Relaxed crystal structures

ScAg3Sb2 (R-3m), relaxed in r2SCAN+rVV10:
{"group": "R-3m", "cell": {"a": 4.377, "c": 25.384}, "sites": [["Sc", "3a", 0, 0, 0], ["Ag", "3b", 0, 0, 0.5], ["Ag", "6c", 0, 0, 0.2241], ["Sb", "6c", 0, 0, 0.3942]]}

ScAg3Sb2 (P-3m1), relaxed in r2SCAN+rVV10:
{"group": "P-3m1", "cell": {"a": 4.544, "c": 7.112}, "sites": [["Sc", "1a", 0, 0, 0], ["Sb", "2d", "1/3", "2/3", 0.2097], ["Ag", "2d", "1/3", "2/3", 0.6381], ["Ag", "1b", 0, 0, 0.5]]}

ScAg3Sb2 (P4mm), relaxed in r2SCAN+rVV10:
{"group": "P4mm", "cell": {"a": 4.218, "c": 14.312}, "sites": [["Sc", "1a", 0, 0, 0], ["Sb", "1b", 0.5, 0.5, -0.0039], ["Sb", "1a", 0, 0, 0.2116], ["Sc", "1b", 0.5, 0.5, 0.1934], ["Ag", "2c", 0.5, 0, 0.3573], ["Sb", "1b", 0.5, 0.5, 0.5007], ["Ag", "1a", 0, 0, 0.5113], ["Ag", "2c", 0.5, 0, 0.6563], ["Sb", "1a", 0, 0, 0.7915], ["Ag", "1b", 0.5, 0.5, 0.8009]]}

ScAg3Sb2 (P4mm), relaxed in r2SCAN+rVV10:
{"group": "P4mm", "cell": {"a": 4.186, "c": 94.149}, "sites": [["Sc", "1a", 0, 0, 0.0003], ["Sb", "1b", 0.5, 0.5, 0], ["Sb", "1a", 0, 0, 0.0313], ["Sc", "1b", 0.5, 0.5, 0.0313], ["Sc", "1a", 0, 0, 0.0624], ["Sb", "1b", 0.5, 0.5, 0.0623], ["Sb", "1a", 0, 0, 0.0934], ["Sc", "1b", 0.5, 0.5, 0.0934], ["Sc", "1a", 0, 0, 0.1244], ["Sb", "1b", 0.5, 0.5, 0.1244], ["Sb", "1a", 0, 0, 0.1554], ["Sc", "1b", 0.5, 0.5, 0.1554], ["Sc", "1a", 0, 0, 0.1865], ["Sb", "1b", 0.5, 0.5, 0.1864], ["Sb", "1a", 0, 0, 0.2174], ["Sc", "1b", 0.5, 0.5, 0.2175], ["Sc", "1a", 0, 0, 0.2485], ["Sb", "1b", 0.5, 0.5, 0.2485], ["Sb", "1a", 0, 0, 0.2794], ["Sc", "1b", 0.5, 0.5, 0.2796], ["Sc", "1a", 0, 0, 0.3102], ["Sb", "1b", 0.5, 0.5, 0.3107], ["Sb", "1a", 0, 0, 0.3412], ["Sc", "1b", 0.5, 0.5, 0.3414], ["Sc", "1a", 0, 0, 0.371], ["Sb", "1b", 0.5, 0.5, 0.3738], ["Ag", "2c", 0.5, 0, 0.3964], ["Sb", "1a", 0, 0, 0.4188], ["Ag", "1b", 0.5, 0.5, 0.42], ["Ag", "2c", 0.5, 0, 0.4424], ["Sb", "1b", 0.5, 0.5, 0.4653], ["Ag", "1a", 0, 0, 0.4654], ["Ag", "2c", 0.5, 0, 0.4883], ["Sb", "1a", 0, 0, 0.5114], ["Ag", "1b", 0.5, 0.5, 0.5112], ["Ag", "2c", 0.5, 0, 0.5342], ["Sb", "1b", 0.5, 0.5, 0.5573], ["Ag", "1a", 0, 0, 0.5571], ["Ag", "2c", 0.5, 0, 0.5801], ["Sb", "1a", 0, 0, 0.603], ["Ag", "1b", 0.5, 0.5, 0.603], ["Ag", "2c", 0.5, 0, 0.626], ["Sb", "1b", 0.5, 0.5, 0.6489], ["Ag", "1a", 0, 0, 0.6489], ["Ag", "2c", 0.5, 0, 0.6719], ["Sb", "1a", 0, 0, 0.6948], ["Ag", "1b", 0.5, 0.5, 0.6948], ["Ag", "2c", 0.5, 0, 0.7178], ["Sb", "1b", 0.5, 0.5, 0.7407], ["Ag", "1a", 0, 0, 0.7407], ["Ag", "2c", 0.5, 0, 0.7637], ["Sb", "1a", 0, 0, 0.7867], ["Ag", "1b", 0.5, 0.5, 0.7866], ["Ag", "2c", 0.5, 0, 0.8096], ["Sb", "1b", 0.5, 0.5, 0.8327], ["Ag", "1a", 0, 0, 0.8324], ["Ag", "2c", 0.5, 0, 0.8554], ["Sb", "1a", 0, 0, 0.8786], ["Ag", "1b", 0.5, 0.5, 0.8782], ["Ag", "2c", 0.5, 0, 0.9013], ["Sb", "1b", 0.5, 0.5, 0.924], ["Ag", "1a", 0, 0, 0.9245], ["Ag", "2c", 0.5, 0, 0.9473], ["Sb", "1a", 0, 0, 0.9683], ["Ag", "1b", 0.5, 0.5, 0.97]]}

ScAg3Sb2 (P4mm), relaxed in r2SCAN+rVV10:
{"group": "P4mm", "cell": {"a": 4.175, "c": 97.523}, "sites": [["Sc", "1a", 0, 0, 0], ["Sb", "1b", 0.5, 0.5, -0.0004], ["Sb", "1a", 0, 0, 0.03], ["Sc", "1b", 0.5, 0.5, 0.0299], ["Sc", "1a", 0, 0, 0.06], ["Sb", "1b", 0.5, 0.5, 0.0599], ["Sb", "1a", 0, 0, 0.0899], ["Sc", "1b", 0.5, 0.5, 0.0899], ["Sc", "1a", 0, 0, 0.1199], ["Sb", "1b", 0.5, 0.5, 0.1199], ["Sb", "1a", 0, 0, 0.1498], ["Sc", "1b", 0.5, 0.5, 0.1499], ["Sc", "1a", 0, 0, 0.1798], ["Sb", "1b", 0.5, 0.5, 0.1798], ["Sb", "1a", 0, 0, 0.2098], ["Sc", "1b", 0.5, 0.5, 0.2098], ["Sc", "1a", 0, 0, 0.2397], ["Sb", "1b", 0.5, 0.5, 0.2398], ["Sb", "1a", 0, 0, 0.2697], ["Sc", "1b", 0.5, 0.5, 0.2698], ["Sc", "1a", 0, 0, 0.2996], ["Sb", "1b", 0.5, 0.5, 0.2998], ["Sb", "1a", 0, 0, 0.3295], ["Sc", "1b", 0.5, 0.5, 0.33], ["Sc", "1a", 0, 0, 0.3594], ["Sb", "1b", 0.5, 0.5, 0.3603], ["Sb", "1a", 0, 0, 0.3907], ["Sb", "1b", 0.5, 0.5, 0.3963], ["Sb", "1a", 0, 0, 0.4278], ["Sb", "1b", 0.5, 0.5, 0.4257], ["Sb", "1a", 0, 0, 0.4576], ["Sb", "1b", 0.5, 0.5, 0.461], ["Sb", "1a", 0, 0, 0.4935], ["Sb", "1b", 0.5, 0.5, 0.4905], ["Sb", "1a", 0, 0, 0.5229], ["Sb", "1b", 0.5, 0.5, 0.5261], ["Sb", "1a", 0, 0, 0.5635], ["Sb", "1b", 0.5, 0.5, 0.5558], ["Ag", "2c", 0.5, 0, 0.5862], ["Ag", "1a", 0, 0, 0.6064], ["Ag", "1b", 0.5, 0.5, 0.6064], ["Ag", "2c", 0.5, 0, 0.6265], ["Ag", "1a", 0, 0, 0.6466], ["Ag", "1b", 0.5, 0.5, 0.6466], ["Ag", "2c", 0.5, 0, 0.6668], ["Ag", "1a", 0, 0, 0.687], ["Ag", "1b", 0.5, 0.5, 0.6869], ["Ag", "2c", 0.5, 0, 0.7071], ["Ag", "1a", 0, 0, 0.7272], ["Ag", "1b", 0.5, 0.5, 0.7272], ["Ag", "2c", 0.5, 0, 0.7473], ["Ag", "1a", 0, 0, 0.7675], ["Ag", "1b", 0.5, 0.5, 0.7675], ["Ag", "2c", 0.5, 0, 0.7876], ["Ag", "1a", 0, 0, 0.8078], ["Ag", "1b", 0.5, 0.5, 0.8077], ["Ag", "2c", 0.5, 0, 0.8279], ["Ag", "1a", 0, 0, 0.8481], ["Ag", "1b", 0.5, 0.5, 0.848], ["Ag", "2c", 0.5, 0, 0.8682], ["Ag", "1a", 0, 0, 0.8884], ["Ag", "1b", 0.5, 0.5, 0.8883], ["Ag", "2c", 0.5, 0, 0.9084], ["Ag", "1a", 0, 0, 0.9286], ["Ag", "1b", 0.5, 0.5, 0.9285], ["Ag", "2c", 0.5, 0, 0.9489], ["Sb", "1a", 0, 0, 0.9694], ["Ag", "1b", 0.5, 0.5, 0.9706]]}

ScAg3Sb2 (P4mm), relaxed in r2SCAN+rVV10:
{"group": "P4mm", "cell": {"a": 4.176, "c": 89.71}, "sites": [["Sb", "1a", 0, 0, -0.0004], ["Sc", "1b", 0.5, 0.5, 0.0001], ["Sc", "1a", 0, 0, 0.0325], ["Sb", "1b", 0.5, 0.5, 0.0326], ["Sb", "1a", 0, 0, 0.0651], ["Sc", "1b", 0.5, 0.5, 0.0653], ["Sc", "1a", 0, 0, 0.0978], ["Sb", "1b", 0.5, 0.5, 0.0978], ["Sb", "1a", 0, 0, 0.1303], ["Sc", "1b", 0.5, 0.5, 0.1304], ["Sc", "1a", 0, 0, 0.1629], ["Sb", "1b", 0.5, 0.5, 0.1629], ["Sb", "1a", 0, 0, 0.1955], ["Sc", "1b", 0.5, 0.5, 0.1955], ["Sc", "1a", 0, 0, 0.228], ["Sb", "1b", 0.5, 0.5, 0.2281], ["Sb", "1a", 0, 0, 0.2606], ["Sc", "1b", 0.5, 0.5, 0.2607], ["Sc", "1a", 0, 0, 0.2932], ["Sb", "1b", 0.5, 0.5, 0.2934], ["Sb", "1a", 0, 0, 0.3257], ["Sc", "1b", 0.5, 0.5, 0.3261], ["Sc", "1a", 0, 0, 0.358], ["Sb", "1b", 0.5, 0.5, 0.3592], ["Sb", "1a", 0, 0, 0.3921], ["Sb", "1b", 0.5, 0.5, 0.3982], ["Sb", "1a", 0, 0, 0.4322], ["Sb", "1b", 0.5, 0.5, 0.4302], ["Sb", "1a", 0, 0, 0.4648], ["Sb", "1b", 0.5, 0.5, 0.4679], ["Sb", "1a", 0, 0, 0.5035], ["Sb", "1b", 0.5, 0.5, 0.5004], ["Sb", "1a", 0, 0, 0.5363], ["Sb", "1b", 0.5, 0.5, 0.5367], ["Ag", "1a", 0, 0, 0.5709], ["Sb", "1b", 0.5, 0.5, 0.5694], ["Ag", "2c", 0.5, 0, 0.5938], ["Ag", "1a", 0, 0, 0.6156], ["Ag", "1b", 0.5, 0.5, 0.6158], ["Ag", "2c", 0.5, 0, 0.6377], ["Ag", "1a", 0, 0, 0.6595], ["Ag", "1b", 0.5, 0.5, 0.6595], ["Ag", "2c", 0.5, 0, 0.6814], ["Ag", "1a", 0, 0, 0.7033], ["Ag", "1b", 0.5, 0.5, 0.7033], ["Ag", "2c", 0.5, 0, 0.7252], ["Ag", "1a", 0, 0, 0.7471], ["Ag", "1b", 0.5, 0.5, 0.7471], ["Ag", "2c", 0.5, 0, 0.7691], ["Ag", "1a", 0, 0, 0.7909], ["Ag", "1b", 0.5, 0.5, 0.791], ["Ag", "2c", 0.5, 0, 0.8129], ["Ag", "1a", 0, 0, 0.8347], ["Ag", "1b", 0.5, 0.5, 0.8348], ["Ag", "2c", 0.5, 0, 0.8567], ["Ag", "1a", 0, 0, 0.8785], ["Ag", "1b", 0.5, 0.5, 0.8786], ["Ag", "2c", 0.5, 0, 0.9004], ["Ag", "1a", 0, 0, 0.9222], ["Ag", "1b", 0.5, 0.5, 0.9223], ["Ag", "2c", 0.5, 0, 0.9445], ["Sb", "1b", 0.5, 0.5, 0.9667], ["Ag", "1a", 0, 0, 0.968]]}

ScAg3Sb2 (P4/nmm), relaxed in r2SCAN+rVV10:
{"group": "P4/nmm", "origin": 2, "cell": {"a": 4.181, "c": 14.144}, "sites": [["Sb", "2a", 0.75, 0.25, 0], ["Sc", "2c", 0.25, 0.25, 0.1642], ["Sb", "2c", 0.25, 0.25, 0.7772], ["Ag", "4f", 0.75, 0.25, 0.3605], ["Ag", "2c", 0.25, 0.25, 0.5007]]}

ScSb2 (P4/nmm), relaxed in r2SCAN+rVV10:
{"group": "P4/nmm", "origin": 2, "cell": {"a": 4.097, "c": 8.795}, "sites": [["Sb", "2a", 0.75, 0.25, 0], ["Sc", "2c", 0.25, 0.25, 0.267], ["Sb", "2c", 0.25, 0.25, 0.6145]]}

ScAgSb2 (P4/nmm), relaxed in r2SCAN+rVV10:
{"group": "P4/nmm", "origin": 2, "cell": {"a": 4.171, "c": 10.317}, "sites": [["Sb", "2a", 0.75, 0.25, 0], ["Sc", "2c", 0.25, 0.25, 0.2289], ["Sb", "2c", 0.25, 0.25, 0.6917], ["Ag", "2b", 0.75, 0.25, 0.5]]}

ScAg3Sb2 (Amm2), relaxed in r2SCAN+rVV10:
{"group": "Amm2", "cell": {"a": 4.181, "b": 4.19, "c": 192.89}, "sites": [["Sb", "2a", 0, 0, -0.0002], ["Sc", "2b", 0.5, 0, 0.5], ["Sc", "2a", 0, 0, 0.0151], ["Sb", "2b", 0.5, 0, 0.5151], ["Sb", "2a", 0, 0, 0.0302], ["Sc", "2b", 0.5, 0, 0.5303], ["Sc", "2a", 0, 0, 0.0454], ["Sb", "2b", 0.5, 0, 0.5454], ["Sb", "2a", 0, 0, 0.0605], ["Sc", "2b", 0.5, 0, 0.5606], ["Sc", "2a", 0, 0, 0.0757], ["Sb", "2b", 0.5, 0, 0.5757], ["Sb", "2a", 0, 0, 0.0908], ["Sc", "2b", 0.5, 0, 0.5908], ["Sc", "2a", 0, 0, 0.1059], ["Sb", "2b", 0.5, 0, 0.606], ["Sb", "2a", 0, 0, 0.1211], ["Sc", "2b", 0.5, 0, 0.6211], ["Sc", "2a", 0, 0, 0.1362], ["Sb", "2b", 0.5, 0, 0.6363], ["Sb", "2a", 0, 0, 0.1513], ["Sc", "2b", 0.5, 0, 0.6515], ["Sc", "2a", 0, 0, 0.1663], ["Sb", "2b", 0.5, 0, 0.6669], ["Sb", "2a", 0, 0, 0.1822], ["Sb", "2b", 0.5, 0, 0.6849], ["Sb", "2a", 0, 0, 0.2007], ["Sb", "2b", 0.5, 0, 0.6998], ["Sb", "2a", 0, 0, 0.2158], ["Sb", "2b", 0.5, 0, 0.7172], ["Sb", "2a", 0, 0, 0.2336], ["Sb", "2b", 0.5, 0, 0.7323], ["Sb", "2a", 0, 0, 0.2488], ["Sb", "2b", 0.5, 0, 0.7496], ["Sb", "2a", 0, 0, 0.2659], ["Sb", "2b", 0.5, 0, 0.765], ["Sc", "2b", 0.5, 0, 0.2779], ["Sb", "2a", 0, 0, 0.7816], ["Ag", "2a", 0, 0, 0.2917], ["Ag", "2b", 0.5, 0, 0.7919], ["Ag", "2b", 0.5, 0, 0.302], ["Ag", "2a", 0, 0, 0.802], ["Ag", "2a", 0, 0, 0.3122], ["Ag", "2b", 0.5, 0, 0.8122], ["Ag", "2b", 0.5, 0, 0.3223], ["Ag", "2a", 0, 0, 0.8223], ["Ag", "2a", 0, 0, 0.3324], ["Ag", "2b", 0.5, 0, 0.8324], ["Ag", "2b", 0.5, 0, 0.3425], ["Ag", "2a", 0, 0, 0.8425], ["Ag", "2a", 0, 0, 0.3527], ["Ag", "2b", 0.5, 0, 0.8527], ["Ag", "2b", 0.5, 0, 0.3628], ["Ag", "2a", 0, 0, 0.8628], ["Ag", "2a", 0, 0, 0.3729], ["Ag", "2b", 0.5, 0, 0.8729], ["Ag", "2b", 0.5, 0, 0.383], ["Ag", "2a", 0, 0, 0.883], ["Ag", "2a", 0, 0, 0.3932], ["Ag", "2b", 0.5, 0, 0.8932], ["Ag", "2b", 0.5, 0, 0.4033], ["Ag", "2a", 0, 0, 0.9033], ["Ag", "2a", 0, 0, 0.4134], ["Ag", "2b", 0.5, 0, 0.9134], ["Ag", "2b", 0.5, 0, 0.4235], ["Ag", "2a", 0, 0, 0.9235], ["Ag", "2a", 0, 0, 0.4337], ["Ag", "2b", 0.5, 0, 0.9337], ["Ag", "2b", 0.5, 0, 0.4438], ["Ag", "2a", 0, 0, 0.9438], ["Ag", "2a", 0, 0, 0.4539], ["Ag", "2b", 0.5, 0, 0.9539], ["Ag", "2b", 0.5, 0, 0.464], ["Ag", "2a", 0, 0, 0.964], ["Ag", "2a", 0, 0, 0.4743], ["Ag", "2b", 0.5, 0, 0.9743], ["Sb", "2b", 0.5, 0, 0.4845], ["Ag", "2a", 0, 0, 0.9852]]}

YAg3Sb2 (P4/nmm), relaxed in r2SCAN+rVV10:
{"group": "P4/nmm", "origin": 2, "cell": {"a": 4.277, "c": 14.328}, "sites": [["Sb", "2a", 0.75, 0.25, 0], ["Y", "2c", 0.25, 0.25, 0.1713], ["Sb", "2c", 0.25, 0.25, 0.7646], ["Ag", "4f", 0.75, 0.25, 0.3675], ["Ag", "2c", 0.25, 0.25, 0.5009]]}

ScAg3Sb2 (P4/nmm), relaxed in r2SCAN+rVV10:
{"group": "P4/nmm", "origin": 2, "cell": {"a": 4.174, "c": 56.745}, "sites": [["Sc", "2c", 0.25, 0.25, 0.0492], ["Sc", "2c", 0.25, 0.25, 0.2302], ["Sc", "2c", 0.25, 0.25, 0.6878], ["Sc", "2c", 0.25, 0.25, 0.8683], ["Ag", "2a", 0.75, 0.25, 0], ["Ag", "2b", 0.75, 0.25, 0.5], ["Ag", "2c", 0.25, 0.25, 0.3961], ["Ag", "2c", 0.25, 0.25, 0.4652], ["Ag", "2c", 0.25, 0.25, 0.5345], ["Ag", "2c", 0.25, 0.25, 0.6037], ["Ag", "4f", 0.75, 0.25, 0.181], ["Ag", "4f", 0.75, 0.25, 0.3614], ["Ag", "4f", 0.75, 0.25, 0.4307], ["Sb", "2c", 0.25, 0.25, 0.1463], ["Sb", "2c", 0.25, 0.25, 0.327], ["Sb", "2c", 0.25, 0.25, 0.7842], ["Sb", "2c", 0.25, 0.25, 0.9653], ["Sb", "4f", 0.75, 0.25, 0.0905], ["Sb", "4f", 0.75, 0.25, 0.2715]]}
